Relaxed structures: TiPdAl

In TiPdAl, every Pd atom was replaced by Ni, Rh or Ag. Each began in the structure of TiPdAl, and the atoms and the lattice relaxed within its symmetry.

TiPdAl (P63/mmc), relaxed in vdW-DF3-opt1 (Quantum ESPRESSO):
{"group": "P6_3/mmc", "cell": {"a": 4.457, "c": 5.258}, "sites": [["Al", "2d", "1/3", "2/3", 0.75], ["Pd", "2c", "1/3", "2/3", 0.25], ["Ti", "2a", 0, 0, 0]]}

TiPdAl (P63/mmc), relaxed in r2SCAN+rVV10 (our DFT code):
{"group": "P6_3/mmc", "cell": {"a": 4.443, "c": 5.295}, "sites": [["Al", "2d", "1/3", "2/3", 0.75], ["Pd", "2c", "1/3", "2/3", 0.25], ["Ti", "2a", 0, 0, 0]]}

TiPdAl (P63/mmc), relaxed in HISS (our DFT code):
{"group": "P6_3/mmc", "cell": {"a": 4.474, "c": 5.217}, "sites": [["Al", "2d", "1/3", "2/3", 0.75], ["Pd", "2c", "1/3", "2/3", 0.25], ["Ti", "2a", 0, 0, 0]]}

TiNiAl (P63/mmc), relaxed in r2SCAN (our DFT code):
{"group": "P6_3/mmc", "cell": {"a": 4.246, "c": 5.264}, "sites": [["Al", "2d", "1/3", "2/3", 0.75], ["Ni", "2c", "1/3", "2/3", 0.25], ["Ti", "2a", 0, 0, 0]]}

TiNiAl (P63/mmc), relaxed in r2SCAN+rVV10 (our DFT code):
{"group": "P6_3/mmc", "cell": {"a": 4.239, "c": 5.243}, "sites": [["Al", "2d", "1/3", "2/3", 0.75], ["Ni", "2c", "1/3", "2/3", 0.25], ["Ti", "2a", 0, 0, 0]]}

TiNiAl (P63/mmc), relaxed in HISS (our DFT code):
{"group": "P6_3/mmc", "cell": {"a": 4.292, "c": 5.05}, "sites": [["Al", "2d", "1/3", "2/3", 0.75], ["Ni", "2c", "1/3", "2/3", 0.25], ["Ti", "2a", 0, 0, 0]]}

TiRhAl (P63/mmc), unstable to distortion according to a learned potential, relaxed in PBEsol (our DFT code):
{"group": "P6_3/mmc", "cell": {"a": 4.39, "c": 5.185}, "sites": [["Al", "2d", "1/3", "2/3", 0.75], ["Rh", "2c", "1/3", "2/3", 0.25], ["Ti", "2a", 0, 0, 0]]}

TiRhAl (P63/mmc), unstable to distortion according to a learned potential, relaxed in r2SCAN+rVV10 (our DFT code):
{"group": "P6_3/mmc", "cell": {"a": 4.398, "c": 5.207}, "sites": [["Al", "2d", "1/3", "2/3", 0.75], ["Rh", "2c", "1/3", "2/3", 0.25], ["Ti", "2a", 0, 0, 0]]}

TiRhAl (P63/mmc), unstable to distortion according to a learned potential, relaxed in HSE06 (our DFT code):
{"group": "P6_3/mmc", "cell": {"a": 4.4, "c": 5.197}, "sites": [["Al", "2d", "1/3", "2/3", 0.75], ["Rh", "2c", "1/3", "2/3", 0.25], ["Ti", "2a", 0, 0, 0]]}

TiRhAl (P63/mmc), unstable to distortion according to a learned potential, relaxed in HISS (our DFT code):
{"group": "P6_3/mmc", "cell": {"a": 4.392, "c": 5.177}, "sites": [["Al", "2d", "1/3", "2/3", 0.75], ["Rh", "2c", "1/3", "2/3", 0.25], ["Ti", "2a", 0, 0, 0]]}

TiAgAl (P63/mmc), relaxed in vdW-DF3-opt1 (Quantum ESPRESSO):
{"group": "P6_3/mmc", "cell": {"a": 4.452, "c": 5.689}, "sites": [["Ag", "2c", "1/3", "2/3", 0.25], ["Al", "2d", "1/3", "2/3", 0.75], ["Ti", "2a", 0, 0, 0]]}

TiAgAl (P63/mmc), relaxed in r2SCAN+rVV10 (our DFT code):
{"group": "P6_3/mmc", "cell": {"a": 4.448, "c": 5.719}, "sites": [["Ag", "2c", "1/3", "2/3", 0.25], ["Al", "2d", "1/3", "2/3", 0.75], ["Ti", "2a", 0, 0, 0]]}

TiAgAl (P63/mmc), relaxed in HISS (our DFT code):
{"group": "P6_3/mmc", "cell": {"a": 4.465, "c": 5.719}, "sites": [["Ag", "2c", "1/3", "2/3", 0.25], ["Al", "2d", "1/3", "2/3", 0.75], ["Ti", "2a", 0, 0, 0]]}

TiAgAl (P63/mmc), held on the lattice of TiPdAl, relaxed in r2SCAN (our DFT code):
{"group": "P6_3/mmc", "cell": {"a": 4.453, "c": 5.313}, "sites": [["Ag", "2c", "1/3", "2/3", 0.25], ["Al", "2d", "1/3", "2/3", 0.75], ["Ti", "2a", 0, 0, 0]]}

TiAgAl (P63/mmc), held on the lattice of TiPdAl, relaxed in PBEsol (our DFT code):
{"group": "P6_3/mmc", "cell": {"a": 4.441, "c": 5.243}, "sites": [["Ag", "2c", "1/3", "2/3", 0.25], ["Al", "2d", "1/3", "2/3", 0.75], ["Ti", "2a", 0, 0, 0]]}

TiAgAl (P63/mmc), held on the lattice of TiPdAl, relaxed in r2SCAN+rVV10 (our DFT code):
{"group": "P6_3/mmc", "cell": {"a": 4.443, "c": 5.296}, "sites": [["Ag", "2c", "1/3", "2/3", 0.25], ["Al", "2d", "1/3", "2/3", 0.75], ["Ti", "2a", 0, 0, 0]]}

TiAgAl (P63/mmc), held on the lattice of TiPdAl, relaxed in HSE06 (our DFT code):
{"group": "P6_3/mmc", "cell": {"a": 4.476, "c": 5.238}, "sites": [["Ag", "2c", "1/3", "2/3", 0.25], ["Al", "2d", "1/3", "2/3", 0.75], ["Ti", "2a", 0, 0, 0]]}

TiAgAl (P63/mmc), held on the lattice of TiPdAl, relaxed in HISS (our DFT code):
{"group": "P6_3/mmc", "cell": {"a": 4.474, "c": 5.217}, "sites": [["Ag", "2c", "1/3", "2/3", 0.25], ["Al", "2d", "1/3", "2/3", 0.75], ["Ti", "2a", 0, 0, 0]]}
